Relaxed crystal structures

Ti4GeC2 (Cmcm), relaxed in r2SCAN:
{"group": "Cmcm", "cell": {"a": 3.161, "b": 10.448, "c": 10.94}, "sites": [["Ti", "4a", 0, 0, 0], ["Ti", "4c", 0, 0.4173, 0.25], ["Ti", "8f", 0, 0.2605, 0.6051], ["Ge", "4c", 0, 0.1094, 0.25], ["C", "8f", 0, 0.3653, 0.0603]]}
